Relaxed structures: amorphous Y36Si35Al29 oxynitride with 20% N

A learned potential made each cell by melting and quenching, and set its density. DFT then relaxed only the atoms.

A cell of the glass (Al10N10O40Si11Y12), relaxed in r2SCAN:
83
Lattice="10.1995 0 0 0 10.1995 0 0 0 10.1995" pbc="T T T"
Y 5.673 2.151 0.026
O 4.903 7.689 0.096
N 3.528 3.385 0.21
Y 0.399 9.551 0.316
Y 6.93 8.534 0.446
Si 3.46 7.055 0.607
Al 9.228 6.445 0.752
O 9.054 8.197 0.79
Si 8.468 2.136 1.16
O 7.506 6.012 1.167
O 2.109 0.907 1.323
Al 3.593 10.044 1.276
O 7.207 1.065 1.517
O 9.791 1.273 1.483
O 5.694 4.008 1.507
N 2.722 8.385 1.511
Si 4.01 4.229 1.578
O 3.789 5.837 1.667
N 8.311 3.575 2.049
O 4.813 0.863 2.057
Si 7.057 4.744 2.121
O 10.087 5.904 2.172
Si 6.253 0.528 2.774
Al 0.951 1.242 2.778
O 0.892 3.133 2.794
O 6.333 9.106 2.786
Al 9.779 4.258 2.879
O 3.614 3.733 3.108
N 0.685 9.564 3.073
Si 2.095 8.556 3.172
O 6.694 5.186 3.657
Al 10.025 6.665 3.759
Al 2.143 3.252 4.044
O 1.487 7.235 3.981
O 6.684 1.308 4.082
N 3.262 9.235 4.224
O 8.964 7.993 4.262
N 1.897 1.522 4.494
N 9.511 5.045 4.53
Si 9.883 9.357 4.462
O 9.161 0.587 4.786
Y 5.525 8.292 4.838
Y 4.607 4.837 4.871
O 4.029 6.737 5
Si 3.092 0.498 5.108
Al 7.731 5.3 5.334
O 2.081 4.385 5.355
Al 7.565 0.846 5.519
O 4.543 1.044 5.565
O 6.744 6.732 5.89
O 6.581 3.965 6.022
O 0.29 9.029 5.974
Al 0.398 4.895 6.077
Y 2.429 7.932 6.144
O 6.908 9.548 6.175
O 2.555 0.035 6.665
O 8.888 5.69 6.792
Y 0.613 1.153 6.914
Y 8.38 7.912 6.947
O 8.056 1.645 7.069
O 4.463 8.306 7.067
O 0.29 3.51 7.204
O 4.37 4.649 7.18
O 1.357 6.106 7.223
Si 5.784 3.816 7.444
Y 4.812 0.187 7.558
O 5.364 2.376 8.024
Y 5.302 6.694 8.236
Y 2.426 4.163 8.274
Y 8.801 4.33 8.507
Si 8.07 1.07 8.622
O 6.534 4.675 8.586
O 9.439 0.182 8.671
O 1.8 1.998 8.656
O 7.197 7.619 8.709
Si 1.181 6.697 8.843
O 0.96 8.292 8.778
O 6.723 0.222 9.095
N 2.781 6.347 9.396
N 10.13 5.768 9.526
N 8.124 2.394 9.711
O 3.957 0.534 9.82
Al 2.683 1.827 10.105

A cell of the glass (Al9N10O39Si12Y11), relaxed in r2SCAN:
81
Lattice="10.1295 0 0 0 10.1295 0 0 0 10.1295" pbc="T T T"
O 9.334 8.469 0.355
Al 9.081 3.344 0.529
O 3.877 7.591 0.58
O 6.062 9.032 0.74
O 8.709 1.649 0.857
Y 1.269 7.797 0.902
Y 7.594 7.365 0.975
Al 1.957 4.217 1.155
Si 6.417 4.298 1.256
O 8.051 4.642 1.324
O 5.743 5.757 1.431
O 1.738 9.976 1.382
Y 6.571 0.84 1.484
O 2.045 5.931 1.476
O 4.255 1.146 1.556
O 0.334 3.645 1.657
O 3.654 4.142 1.715
Al 3.905 6.061 1.651
Si 2.923 0.447 2.315
O 6.047 3.034 2.283
Al 4.115 2.689 2.509
O 2.352 1.937 2.862
O 8.428 7.259 2.962
O 9.045 9.918 3.018
Y 0.012 1.674 3.123
O 0.715 7.919 3.308
Y 9.392 5.083 3.402
O 3.885 6.334 3.367
O 6.132 0.362 3.539
Si 9.327 8.479 3.674
N 3.355 9.789 3.749
O 8.649 3.065 3.956
O 4.289 3.054 4.256
Al 4.337 4.923 4.345
O 1.149 4.762 4.374
Y 6.606 2.354 4.532
O 6.144 4.874 4.499
Y 2.54 7.807 4.623
Al 5.009 9.564 4.592
O 0.72 1.675 5.185
Y 2.823 1.43 5.355
O 4.684 8.026 5.427
N 9.087 8.514 5.428
N 8.677 5.661 5.479
O 7.964 0.983 5.617
Si 1.68 5.167 5.84
Si 7.105 5.182 5.789
N 3.366 5.404 5.807
O 5.052 0.603 6.019
Si 9.407 6.985 6.239
O 7.192 3.606 6.424
N 0.997 6.73 6.359
Si 8.35 9.761 6.422
Y 9.376 2.517 6.483
O 2.523 9.581 6.495
Al 4.454 6.677 6.596
O 1.055 4.069 6.949
N 6.212 6.109 6.919
N 6.897 9.084 7.163
O 3.66 2.66 7.413
Si 5.633 0.109 7.513
O 9.294 0.328 7.59
O 8.604 7.167 7.711
Si 6.983 7.443 7.677
Y 5.644 3.437 7.983
O 3.5 6.98 7.996
Al 1.779 7.088 8.031
Si 2.695 9.726 8.096
O 6.233 1.403 8.259
Si 2.586 2.492 8.59
N 4.404 9.508 8.574
N 1.923 1.017 8.658
Al 0.744 4.511 8.661
O 1.646 8.669 8.86
O 9.434 3.535 8.952
O 6.209 7.387 9.147
O 0.813 6.165 9.156
N 2.151 3.721 9.549
Y 10.042 0.231 9.616
Si 4.962 8.374 9.778
O 6.201 3.651 9.952

A cell of the glass (Al10N10O40Si11Y12), relaxed in r2SCAN:
83
Lattice="10.1995 0 0 0 10.1995 0 0 0 10.1995" pbc="T T T"
Y 2.748 3.226 0.014
Si 5.969 6.18 0.095
O 4.373 6.587 0.337
O 9.258 7.661 0.51
O 2.651 8.268 0.623
O 4.082 1.332 0.682
O 8.829 5.026 0.726
N 1.064 1.592 1.159
O 5.265 8.972 1.315
Si 8.645 6.454 1.413
O 6.958 6.671 1.433
O 1.596 5.997 1.725
O 7.7 0.077 1.85
Al 3.185 6.795 1.886
O 3.381 3.725 2.048
Y 5.951 1.38 2.102
Y 2.963 10.072 2.063
N 6.091 3.487 2.696
Si 0.73 1.944 2.765
O 4.57 5.928 2.754
Si 0.662 5.313 2.898
Si 4.603 4.254 2.999
N 9.319 6.17 2.973
N 0.314 3.603 3.105
O 3.322 8.046 3.212
Y 5.661 7.879 3.302
O 9.909 0.723 3.413
Al 8.342 10.107 3.431
O 4.573 0.361 3.516
Y 7.918 4.168 3.589
N 2.002 1.35 3.804
O 7.962 8.433 3.902
O 1.451 5.736 4.288
Al 9.313 7.387 4.414
N 7.54 1.112 4.586
O 0.49 8.487 4.639
N 4.145 4.17 4.717
Al 0.862 0.058 4.846
O 6.648 5.576 4.755
Al 3.545 0.95 4.886
Y 1.945 3.578 4.883
Y 2.499 7.445 5.34
Si 5.268 5.15 5.548
O 8.752 3.342 5.645
O 2.602 9.721 5.595
Si 6.425 0.628 5.816
Si 8.63 1.687 5.84
O 5.034 1.445 5.912
O 8.926 6.437 5.886
O 4.732 6.67 5.927
O 6.162 9.245 5.884
O 2.818 2.07 6.247
N 9.964 0.724 6.259
Al 9.288 4.838 6.539
O 0.801 4.433 6.655
O 5.694 4.147 6.837
Al 4.245 2.992 6.879
Y 6.916 7.477 6.905
O 7.404 1.419 7.015
O 2.04 6.623 7.459
Y 2.51 0.316 7.694
Al 9.667 9.808 7.749
O 3.172 4.175 7.801
Si 1.822 5.05 7.813
O 8.261 8.79 7.902
O 8.541 4.725 8.109
O 1 9.012 8.09
O 4.579 2.218 8.524
Y 6.938 3.155 8.627
N 4.319 9.679 8.833
O 1.438 1.802 8.897
O 6.318 7.363 9.194
N 1.124 4.976 9.35
O 9.496 0.241 9.463
Si 4.883 0.904 9.479
Al 9.616 4.413 9.517
Y 1.066 7.366 9.56
O 9.22 2.712 9.677
O 6.463 1.122 9.866
Si 0.167 1.553 9.916
O 6.1 4.666 9.877
Al 4.367 8.371 10.091
Y 7.626 9.252 10.095

A cell of the glass (Al9N10O39Si12Y11), relaxed in r2SCAN:
81
Lattice="10.1295 0 0 0 10.1295 0 0 0 10.1295" pbc="T T T"
Al 7.378 1.843 0.259
Al 9.867 3.736 0.266
O 6.739 0.206 0.471
O 7.738 7.232 0.604
O 9.809 9.443 0.577
O 5.933 2.943 0.722
O 4.128 10.011 0.83
Y 2.828 6.049 1.255
O 0.444 6.369 1.39
O 2.815 2.046 1.627
Al 4.457 8.408 1.623
O 5.077 6.641 1.865
Y 7.999 9.17 1.91
Y 1.476 10.007 1.92
Y 5.013 1.317 2.142
O 7.834 1.706 2.119
N 9.3 4.125 2.108
O 2.728 8.101 2.138
Y 6.881 5.703 2.534
Si 0.253 5.387 2.688
O 0.321 1.758 2.773
O 1.807 4.81 2.841
Si 9.018 2.545 2.881
O 5.624 9.173 2.866
O 7.771 7.466 3.435
N 10.112 8.891 3.36
Y 2.098 2.779 3.689
O 6.115 4.271 3.866
O 2.742 0.21 4.041
N 4.33 2.25 4.243
Si 9.162 7.82 4.241
N 10.062 6.219 4.254
O 8.553 2.712 4.424
O 3.919 7.517 4.532
Y 1.887 8.184 4.521
Al 5.373 8.499 4.522
Si 5.271 3.483 4.998
Si 3.855 0.853 5.131
N 0.729 3.643 5.444
O 5.041 9.933 5.466
Si 0.712 5.364 5.618
O 6.028 7.202 5.628
O 2.216 6.06 5.737
Si 9.412 2.778 5.816
O 4.341 4.589 5.773
Al 4.276 6.337 5.797
N 8.694 8.496 5.785
O 9.562 1.183 6.241
O 6.106 2.696 6.171
O 3.067 1.267 6.488
O 1.124 9.36 6.456
Si 9.636 9.697 6.572
Al 7.291 7.74 6.748
N 8.465 3.578 7.06
N 0.269 5.639 7.253
Al 2.154 0.249 7.572
Si 6.87 3.072 7.552
O 4.007 6.584 7.604
O 7.902 6.361 7.731
Si 8.931 5.053 7.789
Y 2.366 4.91 7.93
O 3.34 9.133 8.015
O 6.395 8.421 8.1
O 9.296 9.558 8.176
O 6.85 1.737 8.539
N 6.137 4.277 8.49
Si 3.358 7.671 8.654
Y 5.339 0.003 8.911
O 3.989 2.434 9.134
N 1.526 0.915 9.157
O 2.024 6.909 9.22
Y 6.159 6.491 9.278
Al 9.915 0.558 9.408
O 9.067 4.97 9.437
Si 5.052 3.61 9.585
Y 9.678 7.309 9.688
O 1.445 3.773 9.838
O 4.384 7.751 9.908
O 9.125 2.123 9.971
Al 2.436 2.24 10.021
O 4.091 4.874 9.978

A cell of the glass (Al9N9O38Si10Y12), relaxed in r2SCAN:
78
Lattice="10.0077 0 0 0 10.0077 0 0 0 10.0077" pbc="T T T"
Al 1.378 4.086 0.127
Y 8.879 2.226 0.293
O 7.621 4.364 0.395
N 2.915 5.145 0.438
O 9.802 8.362 0.424
Al 3.049 1.104 0.532
Al 9.251 6.717 0.533
N 5.287 8.353 0.718
Al 5.931 0.041 1.126
O 2.378 7.83 1.133
O 4.648 1.219 1.303
O 0.355 3.335 1.33
O 5.249 4.117 1.513
O 2.002 0.702 1.809
Si 6.824 4.572 1.847
Al 3.954 7.817 1.838
O 9.263 0.847 2.146
Al 3.658 4.838 2.066
O 9.548 6.287 2.194
O 6.843 6.089 2.289
Y 0.779 8.869 2.284
O 6.701 0.561 2.694
O 4.119 6.351 2.832
O 7.267 3.413 2.864
Y 1.059 2.284 3.005
Y 5.306 2.365 3.14
O 3.244 3.518 3.223
O 8.322 8.627 3.221
Si 8.232 0.259 3.281
Al 7.455 7.106 3.542
O 3.83 8.739 3.474
Si 9.977 5.919 3.715
O 0.615 4.447 3.934
O 0.95 7.163 4.108
N 1.525 0.182 4.304
Al 4.371 7.112 4.448
O 8.527 6.077 4.56
Si 3.116 9.752 4.598
N 8.804 0.931 4.741
O 6.115 7.303 4.724
O 4.148 1.066 4.858
Si 0.357 0.676 5.429
Y 2.352 4.311 5.449
O 6.044 2.667 5.456
O 3.43 6.148 5.509
O 0.696 2.276 5.86
O 3.298 8.835 5.916
Y 8.319 2.868 5.958
Si 4.839 1.86 6.178
Y 1.312 7.41 6.323
Y 7.421 6.745 6.574
N 0.953 5.25 6.737
O 0.658 9.897 6.836
O 3.703 2.781 6.902
O 9.162 7.75 6.954
O 5.442 0.739 7.236
O 8.013 1.42 7.593
N 8.289 4.808 7.695
O 6.031 8.003 7.94
Y 1.594 1.675 7.987
Si 10.001 4.942 8.042
Y 3.996 8.752 7.976
O 2.402 7.44 8.313
Si 6.634 1.09 8.382
O 5.794 5.257 8.482
Y 9.223 9.25 8.546
O 0.354 3.412 8.667
O 3.12 0.343 8.978
Si 7.308 5.271 9.021
O 6.178 2.374 9.212
Y 4.459 3.78 9.234
O 0.197 0.919 9.383
N 0.412 5.736 9.534
Si 6.49 8.109 9.523
N 7.665 6.88 9.584
N 7.03 9.867 9.558
O 2.592 2.67 9.816
Al 2.033 6.663 9.824

A cell of the glass (Al9N10O39Si12Y11), relaxed in r2SCAN:
81
Lattice="10.1295 0 0 0 10.1295 0 0 0 10.1295" pbc="T T T"
Si 7.843 9.174 0.042
O 7.49 0.612 0.223
N 7.97 3.658 0.226
N 5.065 3.091 0.288
Al 4.499 1.308 0.362
O 2.747 1.678 0.422
O 3.595 7.392 0.474
N 1.612 9.332 0.61
N 0.159 1.962 0.759
Y 5.904 6.822 0.948
O 2.719 4.497 0.989
Si 1.411 0.846 1.073
Si 4.21 3.952 1.518
Al 3.121 8.842 1.485
Si 8.526 4.532 1.648
O 0.038 4.746 1.591
Y 1.595 6.429 1.622
O 7.665 8.617 1.713
O 4.488 10.046 1.708
N 7.776 6.002 1.903
Y 8.319 1.405 2.029
O 5.139 5.109 2.149
O 10.052 7.595 2.35
Si 8.456 7.374 2.501
Y 1.492 3.296 2.631
N 1.457 0.84 2.796
O 3.82 2.997 2.76
O 6.226 1.412 2.909
O 8.17 3.462 2.866
O 2.667 8.16 3.053
Si 5.229 0.211 3.22
O 1.997 5.407 3.582
Y 6.043 3.613 3.873
O 5.801 9.001 3.946
Y 0.676 8.852 3.985
O 8.886 0.729 4.212
O 8.327 7.526 4.16
Al 2.415 1.037 4.281
O 4.093 0.569 4.369
O 2.126 2.659 4.795
Si 2.502 5.949 5.015
O 4.062 6.351 5.249
O 6.858 4.992 5.277
Si 8.586 1.809 5.442
O 1.73 0.011 5.539
O 6.987 2.04 5.48
Al 7.99 6.269 5.496
O 1.71 7.28 5.544
Y 4.073 8.541 5.471
O 9.466 3.192 5.553
Y 7.542 9.194 5.61
O 4.567 3.593 5.651
Si 2.991 3.355 5.956
O 2.133 4.745 6.115
O 9.785 8.623 6.216
N 9.514 5.783 6.426
O 6.896 7.303 6.457
O 8.989 0.907 6.733
O 5.702 9.774 6.708
Al 0.403 0.019 6.788
Si 9.864 4.215 6.772
Al 0.467 7.18 6.963
Y 5.36 1.845 7.061
Y 5.486 5.564 7.062
O 3.112 2.448 7.288
O 4.268 7.86 7.774
O 6.393 3.438 8.045
N 0.233 3.561 8.199
O 1.104 0 8.319
Al 5.362 9.13 8.34
O 3.522 5.295 8.398
N 1.365 7.393 8.59
Al 3.118 6.958 8.816
O 4.826 0.551 8.961
Y 2.388 3.518 9.07
Si 0.73 8.864 9.311
O 6.112 5.494 9.441
O 6.458 8.462 9.538
N 9.222 8.674 9.502
Al 9.446 2.889 9.594
Si 6.418 3.887 9.618
